Relaxed surfaces of Ba3Ir2O9 (R3m)

Miller indices refer to the conventional cell with roughly a = 5.8 Å, c = 21.4 Å. A slab's termination, or an adsorbate's site, needn't be the most stable one. Unless it was free, the lattice is the bulk crystal's, which may come from another functional.

A (0001) slab (12 Ba, 8 Ir and 36 O atoms), relaxed in r2SCAN with the first 20 atoms held:
56
Lattice="5.8171 0 0 0 10.0637 0 0 0 27.9501" pbc="T T F"
Ir 0 0.075 11.588
Ir 2.909 5.107 11.588
O 0 1.649 12.558
O 1.542 4.316 12.55
O 4.275 4.316 12.55
O 2.909 6.681 12.558
O 1.366 9.348 12.55
O 4.451 9.348 12.55
Ba 2.909 1.76 12.892
Ba 0 6.792 12.892
O 2.909 0.048 15.058
Ba 0 0.096 15.085
O 1.417 2.635 15.069
O 4.4 2.635 15.069
O 0 5.08 15.058
Ba 2.909 5.128 15.085
O 1.491 7.666 15.069
O 4.326 7.666 15.069
Ir 0 3.45 15.944
Ir 2.909 8.482 15.944
O 0 1.686 7.912
O 1.509 4.292 7.915
O 4.308 4.292 7.915
O 2.909 6.718 7.912
O 1.399 9.324 7.915
O 4.418 9.324 7.915
Ba 2.909 1.746 8.037
Ba 0 6.778 8.037
Ir 0 0.07 8.788
Ir 2.909 5.102 8.788
O 1.302 0.825 10.212
O 4.515 0.825 10.212
O 2.909 3.598 10.212
O 1.606 5.857 10.212
O 4.211 5.857 10.212
O 0 8.629 10.212
Ba 0 3.429 10.283
Ba 2.909 8.46 10.283
Ba 2.909 1.777 17.384
O 0 1.938 17.354
O 1.308 4.208 17.352
O 4.509 4.208 17.352
Ba 0 6.809 17.384
O 2.909 6.97 17.354
O 1.6 9.24 17.352
O 4.217 9.24 17.352
Ir 0 3.451 18.766
Ir 2.909 8.483 18.766
Ba 0 0.098 19.561
Ba 2.909 5.13 19.561
O 2.909 0.03 19.656
O 1.395 2.644 19.654
O 4.422 2.644 19.654
O 0 5.062 19.656
O 1.513 7.676 19.654
O 4.304 7.676 19.654

A (11-20) slab (24 Ba, 16 Ir and 72 O atoms), relaxed in r2SCAN:
112
Lattice="10.0637 0 0 -3.3055 14.3162 0 0 0 27.3603" pbc="T T F"
O 0.695 2.545 8.062
O 4.074 9.703 8.062
O 9.321 0.078 8.172
O 4.336 4.735 8.214
O 2.636 7.236 8.172
O -2.348 11.893 8.214
Ba 3.042 2.558 9.315
Ba 6.421 9.716 9.316
O 1.483 0.197 9.384
Ir -0.084 1.547 9.35
Ir 3.467 5.896 9.375
Ba 0.282 7.1 9.425
O 4.862 7.355 9.384
Ir 3.295 8.706 9.351
Ir 6.846 13.054 9.375
Ba 3.661 14.259 9.425
O 8.297 2.367 9.462
O 1.89 4.908 9.524
O 1.612 9.525 9.462
O 5.269 12.066 9.523
Ba 6.623 4.564 9.611
Ba -0.062 11.722 9.611
O 5.677 2.359 10.563
O -1.008 9.517 10.563
O 9.307 0.109 10.693
O -0.861 4.948 10.747
O 2.623 7.267 10.693
O 2.518 12.106 10.747
O 4.271 0.065 10.84
O 0.734 2.42 10.827
O 4.254 5.029 10.845
O 7.65 7.223 10.84
O 4.113 9.578 10.827
O -2.431 12.187 10.845
O 6.539 0.165 12.095
Ir 5.002 1.519 12.081
O 3.359 2.389 12.146
O -0.146 7.324 12.095
Ir -1.683 8.677 12.082
O 6.739 9.547 12.146
Ba 1.655 0.053 12.243
O 6.91 4.871 12.238
Ir 8.46 5.89 12.158
Ba 5.034 7.211 12.243
O 0.225 12.029 12.238
Ir 1.776 13.048 12.158
Ba 8.476 2.363 12.28
Ba 1.77 4.609 12.265
Ba 1.792 9.521 12.281
Ba 5.149 11.767 12.265
O 4.33 0.135 13.431
O 7.709 7.293 13.431
O 5.843 2.433 13.45
O -0.751 4.949 13.5
O -0.842 9.591 13.451
O 2.628 12.107 13.5
O 9.362 0.135 13.929
O 0.811 2.433 13.91
O 4.281 4.949 13.86
O 2.677 7.293 13.929
O 4.19 9.591 13.91
O -2.404 12.107 13.86
Ba 6.687 0.053 15.117
Ba 3.444 2.363 15.08
Ba 6.802 4.609 15.096
O 1.878 4.871 15.122
Ba 0.003 7.211 15.117
Ba 6.824 9.521 15.08
Ba 0.117 11.767 15.095
O 5.257 12.029 15.122
O 8.391 2.389 15.214
Ir 3.428 5.89 15.202
O 1.707 9.547 15.214
Ir 6.808 13.048 15.202
O 1.507 0.165 15.265
Ir -0.03 1.519 15.279
O 4.886 7.324 15.266
Ir 3.349 8.677 15.279
O 9.303 0.065 16.52
O 5.766 2.42 16.533
O -0.778 5.029 16.516
O 2.618 7.223 16.52
O -0.918 9.578 16.534
O 2.601 12.187 16.515
O 4.171 4.948 16.613
O -2.513 12.106 16.613
O 4.275 0.109 16.668
O 7.654 7.267 16.668
O 0.645 2.359 16.797
O 4.024 9.517 16.797
Ba 1.591 4.564 17.749
Ba 4.97 11.722 17.749
O 6.922 4.908 17.837
O 0.237 12.066 17.837
O 3.265 2.367 17.898
Ba 5.314 7.101 17.935
O 6.644 9.525 17.899
Ba -1.371 14.259 17.935
O 6.515 0.197 17.976
Ir 4.948 1.547 18.01
Ba 8.074 2.558 18.045
Ir 8.499 5.896 17.986
O -0.17 7.355 17.976
Ir -1.737 8.706 18.01
Ba 1.389 9.716 18.045
Ir 1.815 13.054 17.985
O -0.696 4.735 19.146
O 2.684 11.893 19.146
O 4.289 0.078 19.188
O 7.668 7.236 19.188
O 5.727 2.545 19.299
O -0.958 9.703 19.299

A (10-11) slab (12 Ba, 8 Ir and 36 O atoms, net moment 0.9 μB), relaxed in r2SCAN with the first 28 atoms held:
56
Lattice="5.8171 0 0 2.9085 7.3464 0 0 0 34.3619" pbc="T T F"
Ba 5.817 3.257 12.803
O 2.909 2.956 12.986
Ba 2.909 5.768 13.931
O 5.817 5.753 13.984
O 1.62 0.832 14.329
O 4.197 0.832 14.329
Ir 2.909 2.365 14.739
O 1.542 3.481 15.292
O 4.275 3.481 15.292
Ir 5.817 6.982 15.373
O 4.4 6.313 16.364
O 7.234 6.313 16.364
O 2.909 1.335 16.507
Ba 5.817 1.508 16.656
Ba 2.909 4.389 17.706
O 5.817 4.088 17.889
Ba 5.817 6.9 18.834
O 2.909 6.885 18.887
O 1.289 1.964 19.232
O 4.528 1.964 19.232
Ir 5.817 3.497 19.641
O 4.451 4.613 20.195
O 7.183 4.613 20.195
Ir 5.817 0.768 20.276
O 1.417 0.098 21.267
O 4.4 0.098 21.267
O 5.817 2.467 21.41
Ba 2.909 2.64 21.559
O 5.817 2.168 8.114
Ba 2.909 2.002 8.418
O 2.909 4.632 9.005
Ba 5.817 4.664 9.237
O 4.233 7.145 9.355
O 7.401 7.145 9.355
Ir 5.817 1.275 9.805
Ir 2.909 5.929 10.366
O 1.356 2.404 10.453
O 4.462 2.404 10.453
O 4.315 5.233 11.388
O 7.319 5.233 11.388
O 5.817 0.22 11.55
Ba 2.909 0.364 11.838
Ba 5.817 5.536 22.579
O 2.909 5.184 22.757
Ba 5.817 0.586 23.816
O 2.909 0.681 23.832
O 1.63 3.101 24.151
O 4.188 3.101 24.151
Ir 2.909 4.651 24.537
O 4.333 5.726 25.001
O 7.301 5.726 25.001
Ir 2.909 1.9 25.248
O 1.449 1.305 26.101
O 4.368 1.305 26.101
O 2.909 3.638 26.283
Ba 5.817 3.8 26.256

A (01-12) slab (18 Ba, 12 Ir and 54 O atoms), relaxed in r2SCAN with the first 28 atoms held:
84
Lattice="7.9013 0 0 -0.0363 11.6239 0 0 0 29.1225" pbc="T T F"
Ba 2.169 2.899 12.463
O 2.127 5.803 12.495
Ba 2.151 8.711 12.463
O 2.109 11.615 12.495
O 3.826 1.288 14.266
O 3.814 4.519 14.268
Ir 2.227 5.807 14.347
O 3.808 7.1 14.266
O 3.796 10.331 14.268
Ir 2.209 11.619 14.347
O 6.324 0.005 14.513
O 6.305 5.817 14.513
Ba 6.665 2.902 14.57
Ba 6.647 8.714 14.57
O 1.102 1.407 14.718
O 1.084 4.392 14.711
O 1.083 7.219 14.718
O 1.066 10.204 14.711
Ir 4.783 0 15.535
Ir 4.765 5.811 15.535
O 2.865 5.806 16.29
O 2.847 11.618 16.29
Ba 2.916 2.9 16.521
Ba 2.898 8.712 16.521
O 5.318 1.369 16.656
O 5.315 4.45 16.66
O 5.3 7.181 16.656
O 5.297 10.262 16.66
O 4.172 2.906 7.842
O 4.153 8.717 7.842
Ba 4.434 5.806 8.214
Ba 4.416 11.619 8.214
O 5.895 1.573 9.66
Ir 4.323 2.902 9.681
O 5.891 4.236 9.661
O 5.877 7.385 9.66
Ir 4.305 8.714 9.681
O 5.872 10.048 9.661
O 3.134 1.458 9.984
O 0.512 2.909 9.963
O 3.132 4.344 9.99
O 3.115 7.271 9.984
O 0.493 8.721 9.963
O 3.114 10.155 9.99
Ba 0.805 5.809 10.282
Ba 0.787 11.621 10.282
Ir 6.833 2.904 10.896
Ir 6.814 8.716 10.895
O 4.905 2.901 11.628
O 4.887 8.713 11.628
Ba 5.006 5.806 12.019
Ba 4.988 11.618 12.019
O 7.371 1.548 12.058
O 7.357 4.261 12.061
O 7.353 7.36 12.058
O 7.339 10.073 12.061
O -0.01 2.898 17.092
Ba 0.044 5.804 17.061
O -0.028 8.71 17.092
Ba 0.026 11.617 17.061
O 1.695 1.616 18.83
O 1.69 4.193 18.833
O 1.677 7.427 18.83
O 1.672 10.005 18.833
Ir 0.097 2.902 18.963
O 4.151 2.909 18.952
Ir 0.079 8.713 18.963
O 4.133 8.721 18.952
Ba 4.622 5.809 19.143
Ba 4.604 11.62 19.143
O 6.921 1.43 19.29
O 6.918 4.372 19.296
O 6.903 7.242 19.29
O 6.9 10.183 19.296
Ir 2.719 2.905 20.107
Ir 2.701 8.717 20.107
O 0.825 2.9 20.837
O 0.807 8.712 20.837
Ba 0.882 5.807 20.89
Ba 0.864 11.619 20.89
O 3.217 1.448 21.074
O 3.21 4.363 21.076
O 3.199 7.26 21.073
O 3.191 10.174 21.076
